Relaxed point defects in KBiPb2Se4 (R-3m)

Each is one defect in a periodic cell, named by the atoms that it adds and removes. Nearby atoms may have rearranged, and its site needn't be the most stable one. Unless it was free, the lattice is the bulk crystal's, which may come from another functional.

One Pb vacancy (Bi8K8Pb15Se32), relaxed in r2SCAN:
63
Lattice="-2.1508 11.1759 0 10.754 3.7253 0 17.2064 -12.4176 -15.2271" pbc="T T T"
K 23.616 -8.643 -15.224
K 19.38 -1.173 -15.205
K 19.358 -8.854 -15.036
Se 15.07 -6.202 -13.084
Se 23.639 -6.188 -13.074
Se 19.37 -6.229 -13.019
Se 17.198 -2.476 -13.047
Se 21.523 -2.493 -13.044
Se 15.021 1.209 -13.007
Se 19.379 1.237 -12.964
Se 23.638 1.223 -13.049
Pb 17.194 -7.461 -11.481
Pb 12.917 -7.436 -11.514
Pb 15.045 -3.721 -11.532
Pb 19.367 -3.734 -11.485
Pb 12.852 0 -11.466
Pb 17.206 -0.015 -11.47
Pb 21.537 -0.029 -11.455
Pb 19.369 3.753 -11.456
Se 12.891 -4.957 -9.258
Se 12.931 2.441 -9.292
Se 8.581 2.482 -9.258
Se 17.199 2.513 -9.252
Se 17.272 -4.97 -9.243
Se 10.794 -1.265 -9.246
Se 15.018 -1.286 -9.237
Se 19.319 -1.249 -9.243
Bi 12.959 -2.43 -7.654
Bi 17.151 5.023 -7.675
Bi 8.553 -2.537 -7.551
Bi 17.238 -2.439 -7.556
Bi 10.836 1.181 -7.599
Bi 15.035 1.323 -7.626
Bi 8.614 4.914 -7.611
Bi 12.856 5.004 -7.588
Se 12.919 0.003 -6.005
Se 17.213 0.023 -5.975
Se 6.455 3.724 -5.967
Se 15.04 3.735 -5.981
Se 10.765 3.759 -5.984
Se 12.901 7.378 -6.001
Se 8.765 -0.05 -5.869
Se 8.457 7.369 -5.873
Pb 6.511 6.348 -3.884
Pb 8.546 10.072 -3.925
Pb 10.919 6.29 -3.752
Pb 6.349 -1.188 -3.674
Pb 13.015 2.392 -3.705
Pb 4.157 2.536 -3.747
Pb 8.593 2.573 -3.711
Se 3.429 5.028 -2.358
Se 11.775 8.797 -2.403
Se 6.512 8.725 -2.258
Se 2.13 1.182 -2.218
Se 10.747 1.215 -2.21
Se 6.435 1.385 -2.19
Se 8.594 5.083 -2.207
Se 2.189 8.874 -2.105
K 0.106 7.442 -0.078
K 4.244 7.446 -0.087
K 10.717 3.7 -0.027
K 8.647 7.481 -0.008
K 6.424 11.179 -0.039
